Relaxed surfaces of In6MoO12 (R-3)

Miller indices refer to the conventional cell with roughly a = 9.7 Å, c = 9.1 Å. A slab's termination, or an adsorbate's site, needn't be the most stable one. Unless it was free, the lattice is the bulk crystal's, which may come from another functional.

A (0001) slab (24 In, 4 Mo and 48 O atoms), relaxed in r2SCAN:
76
Lattice="9.5081 0 0 4.754 8.2342 0 0 0 25.6536" pbc="T T F"
O 1.618 0.062 7.253
O 8.645 1.37 7.253
O 3.999 6.802 7.253
O 10.712 3.992 7.735
O 7.609 5.196 7.735
O 10.203 7.281 7.735
Mo 0 0 8.012
In 8.767 3.396 8.261
In 11.691 5.895 8.261
In 8.066 7.177 8.261
In 6.071 0.824 8.635
In 2.433 2.565 8.635
In 5.759 4.845 8.635
O 3.826 1.016 8.78
O 6.716 2.805 8.78
O 3.721 4.413 8.78
O 10.086 1.629 9.351
O 5.876 6.919 9.351
O 12.562 7.92 9.351
O 8.726 4.075 10.321
O 11.124 5.519 10.321
O 8.674 6.874 10.321
O 5.854 1.083 10.802
O 2.765 2.623 10.802
O 5.643 4.528 10.802
In 3.841 0.72 11.105
In 6.964 2.967 11.105
In 3.457 4.547 11.105
Mo 9.508 5.489 11.427
In 10.334 2.033 11.487
In 6.102 6.503 11.487
In 12.089 7.933 11.487
O 1.964 0.202 11.886
O 8.351 1.6 11.886
O 3.947 6.432 11.886
O 10.377 4.147 12.429
O 7.911 5.409 12.429
O 10.237 6.913 12.429
O 4.025 1.321 13.224
O 6.351 2.826 13.224
O 3.885 4.088 13.224
O 10.315 1.802 13.767
O 5.911 6.634 13.767
O 12.298 8.032 13.767
In 2.173 0.302 14.167
In 8.16 1.731 14.167
Mo 4.754 2.745 14.226
In 3.929 6.201 14.167
In 10.805 3.687 14.549
In 7.299 5.268 14.549
In 10.421 7.514 14.549
O 8.619 3.706 14.852
O 11.497 5.611 14.852
O 8.409 7.151 14.852
O 5.588 1.36 15.332
O 3.138 2.715 15.332
O 5.536 4.159 15.332
O 1.7 0.314 16.303
O 8.386 1.315 16.303
O 4.176 6.605 16.303
O 10.541 3.821 16.873
O 7.546 5.429 16.873
O 10.437 7.219 16.873
In 8.503 3.389 17.018
In 11.83 5.669 17.018
In 8.192 7.41 17.018
In 6.196 1.057 17.393
In 2.571 2.34 17.393
In 5.495 4.838 17.393
Mo 0 0 17.642
O 4.059 0.953 17.919
O 6.653 3.038 17.919
O 3.55 4.243 17.919
O 10.263 1.432 18.4
O 5.617 6.864 18.4
O 12.644 8.172 18.4
